Relaxed structures from a DFT study of the gas-phase protolysis TiI4 + HCOOH → Ti(HCOO)I3 + HI

They can include metastable forms and fragments. Learned potentials proposed many of the starting structures.

A free molecule (1 C, 1 H, 3 I, 2 O and 1 Ti atoms, singlet), relaxed in ωB97X-D3(BJ):
8
pbc="F F F"
Ti 0.559 -0.568 -0.127
I -0.405 -2.823 0.367
I 1.633 -0.949 -2.374
I 2.549 -0.105 1.317
O -0.78 0.433 1.193
C -1.12 1.145 0.219
H -1.879 1.943 0.312
O -0.557 0.923 -0.907
